Relaxed structures from a DFT study of interstitial H at the perfect screw dislocation in Ge (Fd-3m)

They can include metastable forms and reference structures, such as a clean host or a free molecule. Learned potentials proposed many of the starting structures, and made any amorphous part.

The defect in the dipole's cell (Ge576H, charge +1), relaxed in r2SCAN:
577
Lattice="21.2816 -19.7002 2.0054 20.7081 19.7002 -2.014 0 0 16.0607" pbc="T T T"
Ge 30.173 10.252 -1.002
Ge 27.839 9.479 -0.774
Ge 13.866 6.904 -0.664
Ge 13.872 9.364 -0.731
Ge 25.523 6.194 -0.562
Ge 16.189 10.205 -0.586
Ge 23.176 10.286 -0.567
Ge 16.19 12.666 -0.551
Ge 25.488 13.591 -0.606
Ge 18.555 6.138 -0.49
Ge 20.868 6.983 -0.479
Ge 20.859 9.443 -0.524
Ge 23.168 12.748 -0.514
Ge 18.504 13.507 -0.472
Ge 18.586 3.681 -0.344
Ge 18.481 15.965 -0.334
Ge 20.786 16.823 -0.311
Ge 20.718 19.278 -0.055
Ge 14.189 -0.475 0.048
Ge 16.446 0.379 -0.035
Ge 40.814 0.407 0.003
Ge 5.839 0.471 0.086
Ge 25.744 -3.666 0.409
Ge 14.114 -2.938 0.373
Ge 30.028 0.584 0.421
Ge 5.715 2.92 0.374
Ge 36.086 3.635 0.411
Ge 28.063 -2.822 0.561
Ge 33.769 2.785 0.553
Ge 8.048 3.669 0.629
Ge 11.826 -6.295 0.749
Ge 11.836 -3.876 0.669
Ge 8.046 6.148 0.732
Ge 30.459 -6.975 0.869
Ge 31.35 6.973 0.883
Ge 10.36 9.415 1.008
Ge 31.359 9.435 0.954
Ge 9.473 -6.987 1.085
Ge 10.361 6.948 1.089
Ge 32.779 -6.193 1.233
Ge 28.995 6.284 1.217
Ge 12.698 10.182 1.235
Ge 28.983 3.864 1.303
Ge 26.676 10.291 1.285
Ge 26.675 12.76 1.347
Ge 32.791 -3.716 1.356
Ge 7.065 -2.775 1.44
Ge 12.753 2.798 1.403
Ge 15.052 6.106 1.393
Ge 17.364 9.401 1.438
Ge 24.35 9.473 1.422
Ge 15.017 13.477 1.447
Ge 15.071 3.644 1.547
Ge 22.041 6.169 1.536
Ge 17.371 6.941 1.49
Ge 24.356 7.013 1.455
Ge 19.68 10.243 1.483
Ge 19.672 12.701 1.528
Ge 21.984 13.546 1.519
Ge 4.75 -3.641 1.564
Ge 35.118 -2.944 1.594
Ge 26.705 2.919 1.591
Ge 10.754 -0.568 1.674
Ge 19.759 2.858 1.699
Ge 22.065 3.709 1.675
Ge 21.952 16.003 1.664
Ge 35.043 -0.498 1.932
Ge 26.621 0.454 1.912
Ge 17.538 -0.453 2.033
Ge 24.364 -0.4 1.994
Ge 2.292 0.44 1.989
Ge 12.971 0.369 1.963
Ge 19.838 0.404 1.977
Ge 37.341 0.381 2.004
Ge 6.974 -0.341 2.116
Ge 20.043 -16.838 2.277
Ge 22.349 -15.983 2.298
Ge 22.231 -3.7 2.302
Ge 17.593 -2.91 2.277
Ge 24.535 -2.845 2.346
Ge 22.321 -13.525 2.435
Ge 19.953 -7 2.439
Ge 22.267 -6.157 2.449
Ge 15.286 -3.755 2.383
Ge 37.268 2.829 2.365
Ge 4.545 3.74 2.388
Ge 17.661 -12.761 2.48
Ge 24.636 -12.685 2.511
Ge 17.649 -10.301 2.53
Ge 24.633 -10.225 2.544
Ge 19.966 -9.459 2.485
Ge 15.3 -6.212 2.524
Ge 15.34 -13.599 2.576
Ge 26.952 -6.924 2.619
Ge 10.625 -2.893 2.615
Ge 12.985 -9.496 2.738
Ge 26.95 -9.382 2.684
Ge 12.988 -7.045 2.743
Ge 29.308 -3.656 2.692
Ge 32.546 3.656 2.684
Ge 29.291 -6.13 2.813
Ge 9.2 3.006 2.763
Ge 32.545 6.124 2.812
Ge 9.104 0.596 3.048
Ge 30.063 0.63 3.02
Ge 30.174 10.269 3.02
Ge 33.988 -7.065 3.238
Ge 8.299 -6.129 3.164
Ge 30.191 3.04 3.238
Ge 11.55 6.111 3.168
Ge 8.315 -3.655 3.284
Ge 11.553 3.64 3.314
Ge 27.839 7.028 3.286
Ge 13.869 9.388 3.293
Ge 27.843 9.487 3.273
Ge 31.615 -2.891 3.361
Ge 13.874 6.924 3.36
Ge 16.192 10.209 3.431
Ge 23.172 10.278 3.446
Ge 25.484 13.578 3.396
Ge 18.546 6.131 3.522
Ge 25.52 6.204 3.461
Ge 20.862 6.976 3.532
Ge 20.855 9.436 3.488
Ge 16.187 12.668 3.465
Ge 23.166 12.738 3.497
Ge 18.501 13.513 3.545
Ge 36.292 -3.764 3.599
Ge 3.547 -2.837 3.633
Ge 16.263 2.819 3.616
Ge 25.535 3.746 3.589
Ge 38.597 -2.913 3.698
Ge 23.231 2.895 3.706
Ge 18.575 3.671 3.667
Ge 18.478 15.972 3.686
Ge 20.782 16.826 3.71
Ge 27.938 -0.345 3.878
Ge 38.557 -0.457 3.953
Ge 3.381 -0.393 3.985
Ge 20.993 -0.422 4.018
Ge 16.308 0.372 3.987
Ge 23.272 0.441 3.985
Ge 33.971 0.379 4.026
Ge 40.851 0.404 3.998
Ge 20.707 19.279 3.993
Ge 13.989 -0.489 4.098
Ge 5.638 0.459 4.067
Ge 23.523 -16.807 4.278
Ge 18.871 -16.023 4.323
Ge 18.76 -3.731 4.302
Ge 21.064 -2.877 4.276
Ge 31.755 -0.566 4.311
Ge 18.788 -6.189 4.44
Ge 25.736 -3.645 4.419
Ge 14.112 -2.938 4.388
Ge 5.713 2.921 4.391
Ge 36.075 3.65 4.435
Ge 18.837 -13.563 4.466
Ge 25.807 -13.504 4.521
Ge 21.153 -12.719 4.454
Ge 21.141 -10.259 4.495
Ge 23.46 -9.418 4.536
Ge 16.474 -7.028 4.519
Ge 23.449 -6.956 4.482
Ge 28.052 -2.781 4.537
Ge 14.168 -12.782 4.631
Ge 16.48 -9.487 4.555
Ge 25.769 -6.111 4.579
Ge 11.779 -3.687 4.645
Ge 33.757 2.807 4.583
Ge 28.128 -12.69 4.694
Ge 14.165 -10.326 4.696
Ge 28.128 -10.233 4.707
Ge 7.992 3.857 4.685
Ge 11.781 -6.166 4.75
Ge 8.001 6.277 4.762
Ge 30.466 -6.992 4.887
Ge 31.354 6.961 4.889
Ge 30.457 -9.453 4.962
Ge 10.365 9.422 5.022
Ge 31.356 9.426 4.965
Ge 9.466 -6.965 5.112
Ge 10.356 6.962 5.097
Ge 32.821 -6.303 5.224
Ge 29.033 6.177 5.248
Ge 32.833 -3.881 5.3
Ge 12.696 10.197 5.274
Ge 26.657 10.319 5.301
Ge 7.075 -2.817 5.421
Ge 29.026 3.705 5.354
Ge 15.051 6.09 5.41
Ge 24.343 9.473 5.44
Ge 26.657 12.774 5.368
Ge 12.764 2.759 5.451
Ge 17.37 6.935 5.507
Ge 24.346 7.014 5.474
Ge 17.365 9.397 5.454
Ge 19.683 10.24 5.497
Ge 19.676 12.701 5.541
Ge 15.019 13.477 5.468
Ge 21.992 13.549 5.532
Ge 4.756 -3.662 5.565
Ge 35.111 -2.941 5.601
Ge 26.702 2.927 5.604
Ge 15.08 3.622 5.569
Ge 22.032 6.173 5.551
Ge 9.071 0.55 5.69
Ge 19.751 2.86 5.711
Ge 22.056 3.716 5.688
Ge 21.964 16.009 5.677
Ge 35.19 -0.478 5.934
Ge 26.794 0.477 5.889
Ge 17.532 -0.456 6
Ge 6.856 -0.389 5.981
Ge 24.486 -0.389 5.999
Ge 19.814 0.405 5.969
Ge 37.448 0.378 6.012
Ge 12.854 0.325 6.128
Ge 2.296 0.437 6.059
Ge 20.053 -16.842 6.289
Ge 22.357 -15.992 6.31
Ge 22.239 -3.69 6.32
Ge 17.585 -2.91 6.283
Ge 22.329 -13.533 6.448
Ge 15.281 -3.759 6.402
Ge 24.549 -2.836 6.368
Ge 37.284 2.822 6.366
Ge 4.543 3.739 6.402
Ge 17.661 -12.752 6.498
Ge 24.643 -12.692 6.526
Ge 17.651 -10.293 6.548
Ge 19.969 -9.453 6.503
Ge 19.957 -6.994 6.458
Ge 15.3 -6.217 6.531
Ge 22.273 -6.149 6.465
Ge 15.343 -13.589 6.601
Ge 24.631 -10.234 6.558
Ge 26.946 -6.956 6.624
Ge 9.202 2.873 6.631
Ge 12.979 -9.492 6.723
Ge 26.957 -9.421 6.691
Ge 12.978 -7.033 6.707
Ge 29.266 -3.672 6.667
Ge 32.509 3.645 6.713
Ge 29.271 -6.142 6.816
Ge 10.627 -3.021 6.778
Ge 32.525 6.12 6.833
Ge 31.72 -0.619 6.94
Ge 30.172 10.256 7.03
Ge 10.725 -0.612 7.063
Ge 8.278 -6.125 7.191
Ge 31.616 -3.032 7.216
Ge 11.529 6.107 7.176
Ge 33.985 -7.05 7.286
Ge 8.276 -3.656 7.333
Ge 11.512 3.633 7.298
Ge 27.828 7.043 7.256
Ge 13.872 9.362 7.305
Ge 27.836 9.491 7.26
Ge 30.19 2.904 7.364
Ge 13.867 6.903 7.37
Ge 16.19 10.203 7.446
Ge 25.488 13.59 7.426
Ge 18.554 6.139 7.541
Ge 25.519 6.2 7.47
Ge 20.858 9.443 7.508
Ge 23.176 10.286 7.465
Ge 16.19 12.664 7.48
Ge 23.168 12.748 7.518
Ge 36.288 -3.765 7.598
Ge 3.568 -2.841 7.639
Ge 16.281 2.826 7.643
Ge 25.531 3.742 7.61
Ge 20.868 6.983 7.553
Ge 18.504 13.506 7.559
Ge 38.59 -2.912 7.72
Ge 23.224 2.895 7.714
Ge 18.586 3.681 7.688
Ge 18.48 15.965 7.697
Ge 20.785 16.822 7.72
Ge 33.848 0.327 7.879
Ge 38.545 -0.459 8
Ge 3.522 -0.393 8.012
Ge 20.973 -0.421 8.01
Ge 27.817 -0.395 8.004
Ge 16.447 0.38 7.998
Ge 23.27 0.438 7.957
Ge 40.824 0.407 8.035
Ge 20.717 19.277 7.981
Ge 14.189 -0.474 8.08
Ge 5.84 0.471 8.118
Ge 30.025 0.57 8.233
Ge 23.518 -16.805 8.305
Ge 18.878 -16.019 8.332
Ge 18.753 -3.725 8.314
Ge 21.059 -2.875 8.289
Ge 25.738 -3.668 8.433
Ge 14.115 -2.937 8.405
Ge 5.715 2.92 8.405
Ge 36.076 3.628 8.432
Ge 18.842 -13.562 8.476
Ge 25.81 -13.503 8.546
Ge 21.156 -12.719 8.464
Ge 21.142 -10.262 8.508
Ge 23.459 -9.422 8.549
Ge 16.465 -7.028 8.536
Ge 23.447 -6.963 8.497
Ge 18.78 -6.185 8.455
Ge 14.15 -12.771 8.648
Ge 16.474 -9.487 8.571
Ge 25.766 -6.13 8.588
Ge 28.053 -2.821 8.565
Ge 33.761 2.761 8.556
Ge 14.147 -10.303 8.709
Ge 11.836 -3.874 8.7
Ge 8.048 3.669 8.66
Ge 28.123 -12.669 8.761
Ge 28.124 -10.216 8.753
Ge 11.826 -6.294 8.78
Ge 8.046 6.148 8.762
Ge 30.461 -6.983 8.892
Ge 31.35 6.976 8.911
Ge 30.461 -9.448 8.977
Ge 10.36 9.416 9.038
Ge 31.359 9.437 8.985
Ge 9.473 -6.983 9.117
Ge 10.361 6.949 9.12
Ge 32.784 -6.205 9.24
Ge 28.996 6.289 9.245
Ge 32.803 -3.739 9.311
Ge 28.985 3.871 9.324
Ge 12.695 10.191 9.267
Ge 26.676 10.292 9.321
Ge 12.753 2.798 9.434
Ge 15.051 6.107 9.427
Ge 26.675 12.76 9.381
Ge 7.065 -2.775 9.471
Ge 17.371 6.942 9.522
Ge 24.356 7.014 9.49
Ge 17.364 9.401 9.471
Ge 24.35 9.473 9.455
Ge 19.68 10.243 9.515
Ge 15.014 13.479 9.476
Ge 4.751 -3.642 9.596
Ge 35.116 -2.945 9.612
Ge 26.709 2.924 9.616
Ge 15.071 3.645 9.58
Ge 22.041 6.169 9.568
Ge 19.671 12.701 9.56
Ge 21.984 13.546 9.55
Ge 10.754 -0.567 9.705
Ge 19.76 2.858 9.732
Ge 22.066 3.709 9.709
Ge 21.952 16.003 9.696
Ge 35.018 -0.493 9.885
Ge 26.626 0.458 9.934
Ge 24.369 -0.398 10.022
Ge 2.292 0.439 10.023
Ge 12.971 0.37 9.994
Ge 19.839 0.405 10.014
Ge 37.328 0.38 10.01
Ge 17.539 -0.453 10.067
Ge 6.975 -0.341 10.148
Ge 20.044 -16.839 10.308
Ge 22.349 -15.984 10.33
Ge 22.232 -3.699 10.332
Ge 17.593 -2.91 10.309
Ge 15.286 -3.754 10.414
Ge 24.538 -2.844 10.374
Ge 37.259 2.828 10.387
Ge 4.546 3.74 10.419
Ge 22.321 -13.525 10.465
Ge 17.658 -12.764 10.509
Ge 24.636 -12.687 10.541
Ge 19.966 -9.46 10.515
Ge 19.953 -7 10.47
Ge 22.267 -6.157 10.478
Ge 15.337 -13.604 10.602
Ge 17.648 -10.302 10.56
Ge 24.631 -10.227 10.574
Ge 26.948 -6.929 10.645
Ge 15.301 -6.211 10.555
Ge 10.625 -2.892 10.646
Ge 26.948 -9.386 10.713
Ge 29.287 -3.672 10.695
Ge 32.55 3.648 10.687
Ge 12.986 -9.494 10.768
Ge 12.988 -7.044 10.774
Ge 29.286 -6.142 10.833
Ge 30.051 0.621 10.83
Ge 9.201 3.007 10.794
Ge 32.546 6.116 10.837
Ge 9.104 0.597 11.079
Ge 30.175 10.266 11.051
Ge 8.299 -6.129 11.197
Ge 30.203 3.01 11.237
Ge 11.549 6.113 11.199
Ge 33.981 -7.054 11.264
Ge 8.316 -3.655 11.315
Ge 31.618 -2.967 11.316
Ge 11.553 3.642 11.345
Ge 27.846 7.018 11.322
Ge 13.866 9.397 11.326
Ge 27.846 9.479 11.307
Ge 13.873 6.931 11.393
Ge 25.484 13.579 11.428
Ge 25.524 6.201 11.493
Ge 20.855 9.436 11.52
Ge 16.19 10.213 11.462
Ge 23.172 10.278 11.478
Ge 16.184 12.672 11.496
Ge 23.166 12.738 11.529
Ge 36.287 -3.763 11.618
Ge 16.263 2.818 11.647
Ge 25.543 3.743 11.621
Ge 18.547 6.131 11.554
Ge 20.862 6.976 11.564
Ge 18.498 13.515 11.576
Ge 38.592 -2.912 11.727
Ge 3.546 -2.837 11.664
Ge 23.238 2.893 11.738
Ge 18.575 3.671 11.699
Ge 18.473 15.975 11.716
Ge 20.779 16.827 11.74
Ge 31.824 -0.598 11.909
Ge 27.977 -0.349 11.877
Ge 38.53 -0.454 11.976
Ge 3.381 -0.393 12.018
Ge 16.307 0.372 12.019
Ge 23.289 0.439 12.022
Ge 34.016 0.401 12.021
Ge 40.834 0.403 12.028
Ge 20.698 19.281 12.021
Ge 13.988 -0.49 12.129
Ge 21.005 -0.421 12.052
Ge 5.638 0.459 12.098
Ge 23.523 -16.808 12.309
Ge 18.763 -3.731 12.333
Ge 21.069 -2.876 12.308
Ge 18.866 -16.025 12.351
Ge 25.742 -3.642 12.447
Ge 14.111 -2.938 12.419
Ge 5.713 2.922 12.422
Ge 18.834 -13.564 12.494
Ge 21.151 -12.72 12.484
Ge 21.14 -10.258 12.525
Ge 16.475 -7.028 12.549
Ge 23.451 -6.954 12.512
Ge 18.789 -6.189 12.471
Ge 36.073 3.65 12.464
Ge 25.808 -13.503 12.551
Ge 16.48 -9.488 12.584
Ge 23.46 -9.417 12.566
Ge 25.772 -6.111 12.607
Ge 28.064 -2.782 12.555
Ge 33.748 2.817 12.604
Ge 14.167 -12.785 12.658
Ge 28.129 -12.688 12.725
Ge 14.165 -10.329 12.725
Ge 28.128 -10.23 12.738
Ge 11.779 -3.688 12.676
Ge 7.992 3.859 12.716
Ge 11.781 -6.167 12.781
Ge 8.001 6.279 12.793
Ge 30.462 -6.986 12.915
Ge 31.358 6.949 12.917
Ge 30.458 -9.449 12.991
Ge 31.357 9.417 12.995
Ge 9.467 -6.968 13.143
Ge 10.356 6.966 13.128
Ge 10.363 9.428 13.053
Ge 32.813 -6.281 13.251
Ge 32.833 -3.849 13.325
Ge 29.046 6.141 13.276
Ge 12.691 10.213 13.305
Ge 26.659 10.315 13.331
Ge 29.05 3.655 13.384
Ge 15.051 6.09 13.439
Ge 26.658 12.771 13.399
Ge 7.075 -2.817 13.452
Ge 12.764 2.759 13.481
Ge 17.37 6.936 13.537
Ge 24.348 7.011 13.504
Ge 17.364 9.399 13.484
Ge 24.345 9.471 13.47
Ge 19.683 10.241 13.527
Ge 15.016 13.483 13.499
Ge 4.756 -3.661 13.596
Ge 35.116 -2.944 13.631
H 31.482 -0.431 13.647
Ge 26.713 2.919 13.635
Ge 15.08 3.622 13.599
Ge 22.034 6.172 13.581
Ge 19.675 12.702 13.57
Ge 21.991 13.55 13.561
Ge 9.072 0.55 13.72
Ge 19.753 2.859 13.741
Ge 22.059 3.714 13.718
Ge 21.963 16.01 13.706
Ge 26.849 0.471 13.918
Ge 17.534 -0.457 14.03
Ge 35.158 -0.488 13.967
Ge 6.856 -0.388 14.011
Ge 24.523 -0.39 14.031
Ge 19.817 0.403 13.999
Ge 37.424 0.377 14.046
Ge 2.29 0.437 14.088
Ge 12.853 0.325 14.158
Ge 20.047 -16.843 14.318
Ge 22.354 -15.994 14.34
Ge 17.586 -2.911 14.313
Ge 15.281 -3.76 14.432
Ge 22.247 -3.689 14.35
Ge 24.56 -2.836 14.4
Ge 37.277 2.823 14.398
Ge 4.542 3.74 14.432
Ge 22.327 -13.534 14.478
Ge 17.66 -12.754 14.528
Ge 19.969 -9.453 14.534
Ge 19.959 -6.993 14.489
Ge 22.276 -6.149 14.496
Ge 15.34 -13.59 14.63
Ge 24.642 -12.692 14.556
Ge 17.651 -10.293 14.578
Ge 24.631 -10.233 14.589
Ge 15.3 -6.218 14.561
Ge 26.957 -9.42 14.722
Ge 12.978 -7.036 14.737
Ge 26.945 -6.954 14.656
Ge 29.251 -3.668 14.706
Ge 9.202 2.873 14.661
Ge 12.979 -9.497 14.752
Ge 29.27 -6.141 14.847
Ge 10.627 -3.021 14.809
Ge 32.515 3.634 14.755
Ge 32.525 6.113 14.866
Ge 10.725 -0.612 15.093
Ge 8.278 -6.126 15.221
Ge 11.529 6.108 15.205
Ge 33.975 -7.025 15.323
Ge 31.61 -3.086 15.279
Ge 11.513 3.634 15.327
Ge 27.835 7.027 15.28
Ge 8.276 -3.657 15.363
Ge 31.774 -0.678 15.412
Ge 30.208 2.87 15.427
Ge 36.285 -3.76 15.638
Ge 25.537 3.736 15.639
Ge 3.568 -2.84 15.669
Ge 16.282 2.825 15.672
Ge 23.228 2.892 15.743
Ge 38.588 -2.909 15.752
Ge 38.532 -0.456 16.035
Ge 3.521 -0.392 16.039
Ge 20.98 -0.422 16.036
Ge 23.283 0.435 15.981
Ge 33.92 0.351 15.983
Ge 27.849 -0.397 16.066
Ge 23.516 -16.805 16.334
Ge 18.755 -3.726 16.343
Ge 21.061 -2.875 16.318
Ge 18.875 -16.021 16.363
Ge 18.84 -13.563 16.507
Ge 21.154 -12.72 16.494
Ge 21.142 -10.262 16.539
Ge 23.449 -6.962 16.529
Ge 18.78 -6.186 16.485
Ge 25.81 -13.502 16.576
Ge 16.473 -9.488 16.602
Ge 23.46 -9.421 16.58
Ge 16.465 -7.029 16.566
Ge 25.769 -6.128 16.623
Ge 14.15 -12.775 16.68
Ge 14.146 -10.305 16.739
Ge 28.123 -12.667 16.792
Ge 28.124 -10.213 16.785
Ge 30.462 -9.443 17.01
